Relaxed structures from a DFT study of interstitial H near the interface of amorphous Al2O3 on amorphous InGa3Zn2O8

They can include metastable forms and reference structures, such as a clean host or a free molecule. Learned potentials proposed many of the starting structures, and made any amorphous part.

A periodic cell (Al52Ga30HIn10O158Zn20, charge -1), relaxed in r2SCAN:
271
Lattice="11 0 0 0 11 0 0 0 25.3497" pbc="T T T"
O 0.331 9.909 0.246
Ga 8.316 3.914 0.269
In 2.503 3.888 0.432
O 5.473 7.07 0.507
Zn 7.515 0.314 0.637
Zn 3.637 0.667 0.686
Ga 9.622 9.13 0.847
Ga 5.505 5.214 0.968
Ga 3.474 7.303 0.998
O 5.799 3.241 1.201
O 8.925 5.473 1.155
O 1.533 7.722 1.195
O 3.636 5.414 1.264
In 10.97 6.213 1.253
O 8.98 2.813 1.61
O 0.335 0.982 1.748
O 2.983 2.274 1.672
Zn 10.926 2.86 1.685
H 6.428 8.944 1.678
O 3.283 10.097 1.722
Zn 1.442 9.669 1.896
O 8.973 10.523 2.074
O 6.301 0.436 2.172
O 0.739 4.464 2.32
O 9.829 7.82 2.282
Ga 6.043 2.147 2.622
O 6.009 5.573 2.793
Zn 8.283 6.321 2.818
O 3.987 7.8 2.775
Ga 10.237 0.351 3.125
Zn 8.774 3.581 3.323
In 7.242 9.842 3.275
Ga 3.854 9.837 3.432
Ga 2.813 2.01 3.455
Ga 5.667 7.337 3.483
O 0.352 9.831 3.573
O 7.413 7.781 3.721
O 4.623 2.595 3.846
O 0.915 6.72 3.849
Zn 4.724 4.633 3.851
Ga 10.663 8.074 3.932
O 7.237 2.506 3.99
O 2.897 0.344 4.131
Ga 1.218 4.809 4.067
O 9.956 1.834 4.254
O 8.825 5.151 4.329
Zn 2.787 7.122 4.282
O 5.408 9.667 4.386
O 1.697 2.915 4.565
O 3.048 5.178 4.654
O 8.572 10.637 4.843
O 2.885 8.912 5.013
Zn 1.575 10.371 5.085
Ga 8.255 1.463 5.186
O 4.958 7.18 5.221
Ga 5.494 2.494 5.527
O 5.887 4.309 5.602
O 10.081 8.022 5.65
Zn 10.681 2.881 5.841
O 0.493 4.685 5.822
Ga 4.523 8.844 5.992
O 6.603 1.145 6.103
In 7.817 4.967 6.179
O 8.734 2.828 6.483
In 2.419 3.857 6.501
Zn 4.778 5.803 6.467
Zn 10.726 6.318 6.574
In 9.043 9.56 6.626
O 0.52 10.333 6.647
O 4.054 2.463 6.718
O 4.48 10.439 6.999
O 7.041 9.162 7.228
O 0.946 2.447 7.425
Ga 6.261 10.812 7.362
O 9.161 5.744 7.48
O 1.282 7.071 7.483
Zn 1.517 0.575 7.734
O 6.292 5.998 7.687
Ga 0.797 8.774 7.708
O 3.568 5.082 7.771
O 4.16 8.052 7.838
O 8.822 0.254 8.033
Ga 4.429 1.937 8.432
In 8.031 2.208 8.469
O 10.066 8.899 8.46
O 6.103 1.167 8.687
Zn 2.825 6.704 8.697
Ga 3.822 9.791 8.703
In 6.146 7.827 8.789
O 1.967 9.584 8.844
O 3.133 0.763 8.896
Ga 5.462 4.828 8.988
O 7.129 3.98 9.114
Ga 0.364 2.73 9.189
Zn 8.769 5.121 9.245
O 9.652 3.228 9.524
O 5.458 9.711 9.647
O 0.22 0.878 9.7
O 4.497 3.297 9.667
Ga 9.579 10.901 9.725
O 1.597 3.947 9.83
Ga 9.495 7.914 9.903
O 4.867 6.293 9.993
O 7.766 7.346 9.989
Zn 1.868 0.052 10.346
O 10.049 6.234 10.358
Zn 6.299 0.249 10.547
O 8.214 0.995 10.535
O 2.08 6.923 10.613
Ga 3.072 3.349 10.822
O 9.806 9.476 10.979
In 0.721 5.389 11.188
O 2.976 9.804 11.27
O 2.446 1.743 11.501
In 9.162 2.586 11.657
Zn 7.858 6.316 11.728
Ga 4.452 6.362 11.786
Ga 2.194 8.29 11.875
O 5.32 1.025 12.05
O 3.537 4.669 12.049
O 10.992 3.535 12.071
O 8.208 4.46 12.125
O 6.097 6.897 12.432
Zn 3.669 0.167 12.479
O 10.295 1.045 12.808
Ga 1.069 1.539 12.778
Ga 9.866 9.127 12.836
O 3.506 7.494 12.964
O 8.524 7.843 12.967
O 0.642 8.346 12.988
O 0.662 5.66 13.291
Ga 6.192 1.861 13.399
O 1.982 0.047 13.485
Ga 6.767 8.245 13.544
O 8.039 2.109 13.604
O 5.998 3.675 13.664
Al 0.168 4.07 13.845
Zn 4.115 4.124 13.772
Al 7.839 4.097 13.815
O 6.596 10.043 13.778
O 1.392 2.79 14.028
Al 0.729 7.082 14.27
O 9.731 10.028 14.44
Ga 9.461 0.946 14.576
O 9.544 4.027 14.586
O 7.517 5.617 14.78
Al 3.774 7.524 14.807
O 4.226 5.72 15
O 5.539 1.369 15.118
O 5.793 7.627 15.094
O 3.422 9.32 15.095
Al 2.055 10.489 15.133
O 2.124 6.84 15.263
O 10.368 7.297 15.334
Al 6.506 10.851 15.315
O 3.333 3.448 15.518
Al 5.9 5.804 15.618
Al 8.803 6.506 15.716
Al 1.529 2.53 15.808
O 0.864 4.319 15.839
O 8.098 0.387 15.91
O 10.582 1.922 15.871
Al 2.564 5.161 15.853
O 2.352 0.972 16.036
Al 9.994 9.011 15.952
O 0.728 9.675 16.032
O 8.306 8.228 16.082
Al 4.838 2.709 16.171
Al 9.86 3.58 16.372
O 5.868 4.141 16.474
O 5.789 9.813 16.519
Al 6.642 8.225 16.746
Al 4.124 9.37 16.746
O 9.053 5.201 16.92
O 8.166 2.888 16.951
O 4.118 7.657 17.023
O 6.748 6.385 17.174
Al 7.385 4.44 17.365
Al 8.053 1.226 17.479
O 2.663 5.327 17.601
O 2.974 10.221 17.645
O 4.41 1.969 17.673
O 1.647 2.604 17.755
Al 1.222 9.652 17.768
Al 2.782 1.052 17.917
O 10.282 9.151 18.099
O 10.423 3.502 18.185
Al 2.953 6.998 18.165
O 1.494 7.987 18.235
O 6.633 0.627 18.327
Al 1.289 4.368 18.346
O 9.466 0.847 18.474
Al 0.026 1.835 18.524
O 6.953 8.554 18.468
O 1.003 0.252 18.563
O 0.218 5.768 18.559
Al 9.566 5.095 18.939
Al 7.34 6.849 18.945
Al 10.85 7.467 18.959
O 7.62 4.797 19.084
O 9.091 6.897 19.075
Al 5.244 1.581 19.23
Al 9.552 10.282 19.347
Al 6.468 10.068 19.399
O 4.813 9.342 19.64
O 3.473 0.966 19.673
O 3.534 6.825 19.801
O 1.961 4.281 20.071
O 6.042 6.439 20.082
O 0.574 1.934 20.237
O 6.104 2.892 20.165
O 8.061 10.128 20.23
Al 1.107 0.185 20.464
Al 6.233 4.694 20.55
O 5.767 0.449 20.599
O 2.206 9.767 20.572
O 9.897 4.762 20.667
O 0.283 7.52 20.685
Al 5.011 7.839 20.672
Al 3.899 10.49 20.674
Al 3.029 5.515 20.838
O 10.555 10.362 20.76
Al 1.398 3.06 21.249
O 4.447 4.573 21.334
Al 1.844 8.19 21.539
Al 6.694 1.737 21.554
Al 0.129 5.873 21.566
O 6.376 8.607 21.59
O 8.371 2.411 21.948
O 3.694 8.265 21.905
Al 7.7 9.636 21.915
O 7.284 4.938 22.043
O 1.892 6.275 21.951
Al 8.954 4.276 22.113
O 1.117 0.441 22.261
O 2.772 2.488 22.265
O 0.493 4.006 22.4
O 4.013 10.965 22.485
Al 10.726 10.217 22.586
Al 4.227 3.425 22.661
O 9.209 9.085 22.699
O 7.12 0.171 22.771
O 5.716 2.501 22.847
O 9.825 6.025 22.81
Al 2.587 0.853 23.041
O 0.931 8.872 23.027
O 5.064 6.38 23.215
Al 6.647 5.839 23.465
Al 4.33 7.908 23.501
Al 5.47 10.819 23.53
Al 8.752 1.726 23.553
Al 9.276 7.51 23.577
O 10.09 0.58 23.888
O 9.34 3.629 23.937
Al 0.107 3.986 24.08
O 7.622 7.17 24.134
O 5.464 9.169 24.181
O 4.11 3.538 24.427
O 2.967 7.972 24.626
O 2.193 0.588 24.699
Al 5.774 2.638 24.748
O 6.698 4.594 24.798
Al 1.163 8.384 24.762
O 5.197 0.899 24.905
O 7.585 1.982 24.872
O 0.956 5.194 25.005
O 10.377 7.707 24.964
O 0.61 2.626 25.094
Al 0.488 0.766 25.236
Al 6.641 8.319 25.256
O 8.022 9.49 25.306

A periodic cell (Al52Ga30HIn10O158Zn20, charge -1), relaxed in r2SCAN:
271
Lattice="11 0 0 0 11 0 0 0 25.3497" pbc="T T T"
Ga 8.347 3.923 0.24
O 7.881 9.366 0.165
O 0.288 9.877 0.262
In 2.509 3.898 0.425
O 5.526 7.102 0.528
Zn 7.52 0.31 0.745
Zn 3.592 0.676 0.694
Ga 9.586 9.078 0.904
Ga 5.539 5.228 0.973
Ga 3.44 7.307 1.019
O 5.787 3.221 1.211
O 3.669 5.426 1.223
O 8.887 5.475 1.205
O 1.498 7.699 1.193
In 10.939 6.181 1.272
O 8.983 2.805 1.58
O 0.317 0.964 1.732
O 2.958 2.289 1.675
Zn 10.937 2.849 1.669
O 3.272 10.104 1.732
Zn 1.433 9.661 1.899
O 8.95 10.506 2.116
O 6.283 0.396 2.239
H 6.16 8.772 2.193
O 0.736 4.455 2.338
O 9.834 7.798 2.326
Ga 6.031 2.13 2.638
O 6.046 5.641 2.775
O 3.925 7.804 2.775
Zn 8.283 6.34 2.9
Ga 10.242 0.354 3.127
Zn 8.781 3.59 3.285
Ga 5.734 7.475 3.363
In 7.253 9.841 3.435
Ga 3.853 9.861 3.447
Ga 2.82 2.044 3.467
O 0.345 9.832 3.579
O 4.627 2.634 3.853
Zn 4.78 4.708 3.864
O 0.936 6.723 3.876
O 7.504 7.772 3.943
O 7.248 2.514 3.979
Ga 10.682 8.069 3.968
O 2.876 0.37 4.12
Ga 1.23 4.823 4.083
O 9.974 1.845 4.239
O 8.884 5.122 4.343
Zn 2.823 7.128 4.303
O 5.372 9.796 4.487
O 1.693 2.927 4.584
O 3.073 5.17 4.665
O 8.595 10.676 4.902
O 2.865 8.937 5.027
O 4.949 7.238 5.135
Zn 1.565 10.396 5.085
Ga 8.285 1.512 5.194
Ga 5.506 2.536 5.529
O 5.918 4.345 5.596
O 10.163 8.06 5.71
Zn 10.722 2.895 5.829
O 0.533 4.706 5.854
Ga 4.506 8.876 5.992
O 6.63 1.208 6.131
In 7.849 5.011 6.175
Zn 4.827 5.893 6.421
O 8.775 2.859 6.479
In 2.457 3.882 6.511
Zn 10.768 6.327 6.612
O 4.077 2.476 6.732
In 9.068 9.575 6.659
O 0.556 10.364 6.677
O 4.471 10.47 7.038
O 7.063 9.203 7.259
Ga 6.259 10.839 7.33
O 0.972 2.464 7.435
O 9.18 5.786 7.493
O 1.309 7.081 7.541
Zn 1.571 0.606 7.73
O 6.323 6.047 7.664
Ga 0.825 8.793 7.717
O 3.652 5.11 7.753
O 4.186 8.07 7.82
O 8.867 0.282 8.033
Ga 4.452 1.937 8.446
In 8.031 2.213 8.438
O 10.094 8.937 8.496
O 6.117 1.151 8.703
Zn 2.881 6.725 8.701
Ga 3.839 9.798 8.727
In 6.169 7.849 8.793
O 3.141 0.788 8.935
Ga 5.442 4.848 8.927
O 1.993 9.586 8.873
O 7.116 3.992 9.055
Ga 0.363 2.738 9.19
Zn 8.767 5.122 9.235
O 9.64 3.228 9.507
O 0.225 0.899 9.741
O 4.511 3.309 9.668
O 5.444 9.684 9.705
Ga 9.604 10.895 9.722
O 1.617 3.956 9.809
Ga 9.512 7.917 9.913
O 4.865 6.307 9.971
O 7.783 7.348 9.997
Zn 1.865 0.059 10.361
O 10.064 6.234 10.357
O 8.219 0.967 10.541
Zn 6.312 0.228 10.553
O 2.123 6.939 10.632
Ga 3.085 3.351 10.813
O 9.819 9.473 11
In 0.758 5.412 11.149
O 2.963 9.823 11.307
O 2.458 1.771 11.544
In 9.141 2.559 11.629
Zn 7.861 6.303 11.724
Ga 4.444 6.368 11.764
Ga 2.203 8.301 11.903
O 5.326 1.026 12.046
O 10.986 3.524 11.978
O 3.525 4.681 12.043
O 8.23 4.448 12.133
O 6.095 6.878 12.421
Zn 3.673 0.186 12.491
O 10.301 1.083 12.838
Ga 1.081 1.56 12.81
Ga 9.864 9.105 12.846
O 3.515 7.487 12.975
O 8.524 7.822 12.975
O 0.648 8.333 13.009
O 0.625 5.645 13.276
Ga 6.187 1.862 13.396
O 1.981 0.073 13.506
Ga 6.76 8.229 13.534
O 8.033 2.109 13.61
O 5.994 3.675 13.657
Al 0.071 4.05 13.692
Zn 4.114 4.135 13.763
Al 7.835 4.081 13.817
O 6.593 10.027 13.767
O 1.308 2.854 14.07
Al 0.72 7.053 14.276
O 9.731 10.018 14.44
Ga 9.46 0.938 14.586
O 9.558 4.018 14.593
O 7.52 5.598 14.782
Al 3.769 7.502 14.814
O 4.23 5.705 15.013
O 5.534 1.356 15.109
O 5.793 7.612 15.088
O 3.401 9.302 15.091
Al 2.042 10.479 15.14
O 2.118 6.791 15.259
O 10.363 7.278 15.342
Al 6.503 10.838 15.301
O 3.325 3.429 15.502
Al 5.904 5.787 15.616
Al 8.796 6.492 15.727
Al 1.491 2.515 15.842
O 8.092 0.369 15.906
O 10.574 1.899 15.892
Al 2.582 5.132 15.883
O 2.338 0.963 16.037
Al 9.988 8.995 15.953
O 0.72 9.66 16.037
O 0.889 4.284 16.101
O 8.3 8.216 16.084
Al 4.829 2.692 16.163
Al 9.882 3.568 16.39
O 5.866 4.12 16.469
O 5.782 9.804 16.506
Al 6.631 8.214 16.737
Al 4.117 9.365 16.733
O 8.164 2.864 16.945
O 9.049 5.178 16.921
O 4.122 7.654 17.016
O 6.748 6.372 17.168
Al 7.386 4.412 17.357
Al 8.052 1.204 17.477
O 2.719 5.316 17.626
O 2.964 10.205 17.642
O 4.404 1.945 17.663
O 1.64 2.536 17.802
Al 1.216 9.626 17.771
Al 2.776 1.029 17.924
O 10.275 9.115 18.092
O 10.394 3.46 18.212
Al 1.263 4.35 18.238
Al 2.966 6.988 18.165
O 1.496 7.959 18.225
O 6.627 0.602 18.327
O 9.455 0.813 18.482
O 0.201 5.742 18.549
O 6.939 8.539 18.462
O 0.983 0.205 18.591
Al 0.018 1.805 18.552
Al 7.338 6.834 18.933
Al 10.845 7.435 18.945
Al 9.559 5.059 18.955
O 7.604 4.779 19.075
O 9.084 6.869 19.086
Al 5.237 1.545 19.215
Al 9.554 10.245 19.342
Al 6.469 10.05 19.403
O 3.5 0.927 19.671
O 4.811 9.341 19.651
O 3.543 6.816 19.803
O 1.931 4.262 20.038
O 6.081 2.896 20.12
O 6.042 6.432 20.079
O 8.063 10.084 20.226
O 0.552 1.887 20.267
Al 1.075 0.144 20.484
Al 6.23 4.689 20.517
O 5.817 0.453 20.625
O 2.187 9.736 20.577
O 9.879 4.699 20.674
O 0.292 7.485 20.664
Al 4.997 7.821 20.663
Al 3.867 10.453 20.685
Al 3.017 5.476 20.8
O 10.533 10.309 20.774
Al 1.381 3.051 21.229
O 4.441 4.552 21.332
Al 6.669 1.809 21.488
Al 0.139 5.824 21.537
Al 1.828 8.145 21.534
O 6.36 8.589 21.584
O 1.902 6.242 21.933
O 3.678 8.25 21.898
Al 7.706 9.576 21.893
O 8.346 2.339 21.99
O 7.274 4.87 22.017
O 2.753 2.454 22.245
Al 8.96 4.216 22.151
O 1.101 0.38 22.281
O 0.494 3.987 22.401
O 4.003 10.951 22.481
Al 10.719 10.162 22.598
Al 4.206 3.389 22.65
O 9.189 9.05 22.718
O 5.699 2.455 22.836
O 9.859 6.04 22.754
O 7.189 0.1 22.851
Al 2.565 0.831 23.048
O 0.904 8.806 23.036
O 5.067 6.372 23.245
Al 6.636 5.761 23.426
Al 8.522 1.347 23.481
Al 4.286 7.882 23.492
Al 5.453 10.813 23.535
Al 9.308 7.466 23.55
O 10.03 0.467 23.875
O 9.316 3.789 23.957
O 7.636 7.105 24.031
Al 0.083 3.969 24.08
O 5.447 9.144 24.13
O 4.096 3.501 24.413
O 2.951 7.963 24.64
O 2.159 0.553 24.702
Al 5.764 2.616 24.766
O 6.678 4.561 24.796
Al 1.13 8.353 24.782
O 5.164 0.879 24.91
O 7.57 1.905 24.873
O 0.948 5.168 25.02
O 10.331 7.681 24.987
O 0.566 2.588 25.069
Al 6.639 8.203 25.064
Al 0.444 0.736 25.226

A periodic cell (Al52Ga30HIn10O158Zn20, charge -1), relaxed in r2SCAN:
271
Lattice="11 0 0 0 11 0 0 0 25.3497" pbc="T T T"
Ga 8.306 3.865 0.234
O 7.819 9.386 0.209
O 0.166 9.879 0.216
In 2.451 3.855 0.405
Zn 3.502 0.681 0.664
Zn 7.567 0.329 0.8
Ga 5.512 5.2 0.929
O 5.743 7.173 0.868
O 3.648 5.437 1.042
Ga 3.133 7.234 0.977
Ga 9.503 9.049 0.959
O 5.728 3.168 1.188
O 8.84 5.428 1.205
In 10.848 6.128 1.243
O 1.317 7.675 1.163
O 3.102 10.03 1.541
O 8.938 2.796 1.613
O 0.275 0.9 1.746
O 2.925 2.288 1.684
Zn 10.903 2.8 1.77
Zn 1.269 9.856 1.862
O 8.939 10.488 2.186
O 6.359 0.43 2.312
O 0.704 4.452 2.376
O 9.828 7.77 2.373
Ga 6.075 2.176 2.656
O 3.749 7.685 2.651
O 6.003 5.469 2.752
Zn 8.242 6.422 2.848
Ga 5.556 7.317 2.967
H 5.302 9.527 3.113
Ga 10.202 0.35 3.236
O 7.218 8.016 3.165
Ga 3.789 9.767 3.21
Zn 8.743 3.743 3.261
Ga 2.885 2.053 3.485
O 0.374 9.848 3.63
In 7.259 10.011 3.638
O 4.68 2.613 3.898
O 2.985 0.326 3.982
O 7.29 2.575 3.989
Zn 4.815 4.681 3.974
O 0.988 6.744 3.958
Ga 10.728 8.074 3.983
Ga 1.26 4.825 4.105
O 10.053 1.977 4.179
O 8.784 5.28 4.337
Zn 2.872 7.114 4.378
O 1.76 2.902 4.622
O 3.093 5.154 4.682
O 5.007 7.252 4.929
O 3.063 8.989 4.901
O 8.816 10.816 4.929
Zn 1.709 10.395 5.049
Ga 8.398 1.655 5.199
O 6.114 9.867 5.372
Ga 5.571 2.578 5.585
O 5.964 4.375 5.647
O 10.104 8.103 5.688
Zn 10.828 2.899 5.859
O 0.599 4.724 5.875
Ga 4.631 8.88 5.952
O 6.802 1.387 6.259
In 7.915 5.024 6.277
Zn 4.939 6.042 6.38
O 8.909 2.959 6.472
In 2.531 3.903 6.544
Zn 10.862 6.394 6.615
O 0.825 10.364 6.702
O 4.118 2.438 6.754
In 9.214 9.682 6.759
O 4.402 10.516 7.108
Ga 6.275 10.761 7.069
O 1.488 7.122 7.436
O 1.052 2.461 7.452
O 9.302 5.841 7.514
Zn 1.856 0.681 7.614
O 6.433 6.138 7.605
O 3.788 5.139 7.695
O 4.359 8.057 7.71
O 7.362 9.391 7.725
Ga 0.999 8.814 7.778
O 9.258 0.428 8.027
In 8.06 2.148 8.387
Ga 4.57 1.875 8.461
O 10.271 8.915 8.507
O 6.181 1.017 8.68
Zn 3.026 6.745 8.668
O 7.189 3.998 8.821
Ga 5.512 4.853 8.828
Ga 3.955 9.746 8.761
In 6.315 7.863 8.851
O 3.177 0.843 9.01
O 2.152 9.47 9.008
Ga 0.408 2.697 9.214
Zn 8.907 5.113 9.237
O 9.673 3.212 9.496
O 4.619 3.306 9.635
O 1.697 3.921 9.781
Ga 9.693 10.931 9.781
O 4.948 6.299 9.898
Ga 9.634 7.874 9.89
O 5.423 9.545 9.869
O 0.288 0.942 9.953
O 7.938 7.181 9.977
O 10.311 6.233 10.285
Zn 1.933 0.038 10.367
Zn 6.339 0.161 10.523
O 8.243 0.945 10.524
O 2.369 6.923 10.688
Ga 3.18 3.307 10.767
O 9.819 9.446 10.991
In 0.938 5.383 11.158
O 2.993 9.855 11.404
O 2.539 1.804 11.61
In 9.157 2.553 11.599
Zn 7.799 6.287 11.739
Ga 4.341 6.418 11.661
O 0.019 3.509 11.948
O 5.355 1.023 12.011
O 3.505 4.686 11.993
Ga 2.229 8.339 11.954
O 8.233 4.44 12.113
O 6.025 6.912 12.349
Zn 3.681 0.247 12.535
O 10.283 1.106 12.843
Ga 1.069 1.595 12.771
Ga 9.831 9.075 12.832
O 3.493 7.476 13.023
O 8.475 7.809 12.973
O 0.632 8.316 12.996
O 0.654 5.629 13.268
Ga 6.178 1.871 13.366
O 1.94 0.107 13.51
Ga 6.692 8.228 13.49
O 8.018 2.123 13.608
O 5.973 3.684 13.633
Al 0.044 4.049 13.652
Zn 4.096 4.167 13.724
Al 7.821 4.07 13.798
O 6.554 10.021 13.752
O 1.256 2.857 14.083
Al 0.714 7.041 14.266
O 9.7 10.009 14.416
Ga 9.441 0.938 14.569
O 9.548 4.039 14.581
O 7.492 5.588 14.762
Al 3.739 7.495 14.836
O 4.199 5.695 15.021
O 5.504 1.357 15.08
O 5.765 7.603 15.072
O 3.354 9.306 15.091
Al 1.994 10.483 15.123
O 2.085 6.782 15.286
O 10.336 7.269 15.308
Al 6.468 10.838 15.277
O 3.291 3.423 15.479
Al 5.878 5.773 15.597
Al 8.775 6.48 15.695
Al 1.449 2.504 15.839
O 8.06 0.362 15.888
O 10.536 1.893 15.902
Al 2.559 5.115 15.882
Al 9.953 8.985 15.922
O 2.298 0.952 16.045
O 0.678 9.657 16.03
Al 4.793 2.687 16.134
O 0.861 4.274 16.146
O 8.277 8.199 16.077
Al 9.859 3.571 16.381
O 5.837 4.107 16.452
O 5.748 9.806 16.491
Al 6.597 8.207 16.706
Al 4.078 9.375 16.72
O 8.135 2.863 16.93
O 9.015 5.178 16.913
O 4.087 7.66 17.003
O 6.705 6.362 17.156
Al 7.351 4.407 17.342
Al 8.024 1.203 17.452
O 4.365 1.941 17.639
O 2.697 5.305 17.627
O 2.933 10.196 17.657
O 1.599 2.52 17.809
Al 1.177 9.616 17.761
Al 2.735 1.023 17.912
Al 2.928 6.982 18.146
O 10.234 9.101 18.093
O 10.348 3.452 18.213
Al 1.224 4.341 18.213
O 1.456 7.951 18.219
O 6.592 0.616 18.313
O 6.893 8.538 18.436
O 9.408 0.798 18.479
Al 10.975 1.794 18.544
O 0.941 0.188 18.59
O 0.165 5.732 18.56
Al 9.519 5.048 18.948
Al 7.294 6.831 18.908
Al 10.802 7.43 18.935
O 7.555 4.769 19.068
O 9.039 6.858 19.082
Al 5.19 1.559 19.192
Al 9.498 10.225 19.333
Al 6.428 10.063 19.351
O 3.461 0.937 19.658
O 4.788 9.344 19.668
O 3.502 6.813 19.789
O 1.901 4.248 20.03
O 5.999 2.913 20.124
O 6.004 6.44 20.07
O 7.997 10.052 20.22
O 0.504 1.871 20.262
Al 1.028 0.125 20.474
Al 6.189 4.701 20.508
O 5.765 0.461 20.607
O 2.17 9.73 20.596
O 9.825 4.686 20.673
O 0.24 7.486 20.656
Al 4.947 7.821 20.653
Al 3.843 10.481 20.674
Al 2.965 5.478 20.79
O 10.481 10.295 20.761
Al 1.335 3.041 21.214
O 4.404 4.609 21.391
Al 6.597 1.816 21.477
Al 0.081 5.82 21.521
Al 1.776 8.13 21.532
O 6.286 8.537 21.656
O 1.836 6.225 21.921
O 3.635 8.162 21.914
Al 7.631 9.55 21.887
O 8.271 2.33 21.98
O 7.213 4.88 22.022
Al 8.904 4.213 22.147
O 2.717 2.434 22.216
O 1.049 0.363 22.269
O 0.446 3.959 22.402
O 3.962 10.92 22.49
Al 4.156 3.378 22.65
Al 10.654 10.158 22.58
O 9.806 6.034 22.743
O 9.124 9.048 22.705
O 5.65 2.444 22.841
O 7.119 0.067 22.858
Al 2.513 0.818 23.029
O 0.823 8.793 23.022
Al 6.595 5.751 23.45
Al 8.443 1.32 23.459
Al 9.251 7.464 23.529
Al 4.209 7.873 23.526
O 5.014 6.358 23.558
Al 5.402 10.762 23.562
O 9.966 0.477 23.843
O 9.259 3.786 23.944
O 7.589 7.104 24.026
Al 0.024 3.946 24.077
O 5.374 9.103 24.196
O 4.032 3.432 24.41
O 2.832 7.956 24.624
O 2.069 0.589 24.678
Al 5.7 2.561 24.769
O 6.649 4.546 24.808
Al 0.999 8.361 24.773
O 5.112 0.836 24.925
O 7.531 1.888 24.876
O 0.903 5.143 25.011
O 10.223 7.669 24.992
O 0.469 2.587 25.115
Al 6.623 8.187 25.088
Al 0.351 0.745 25.203
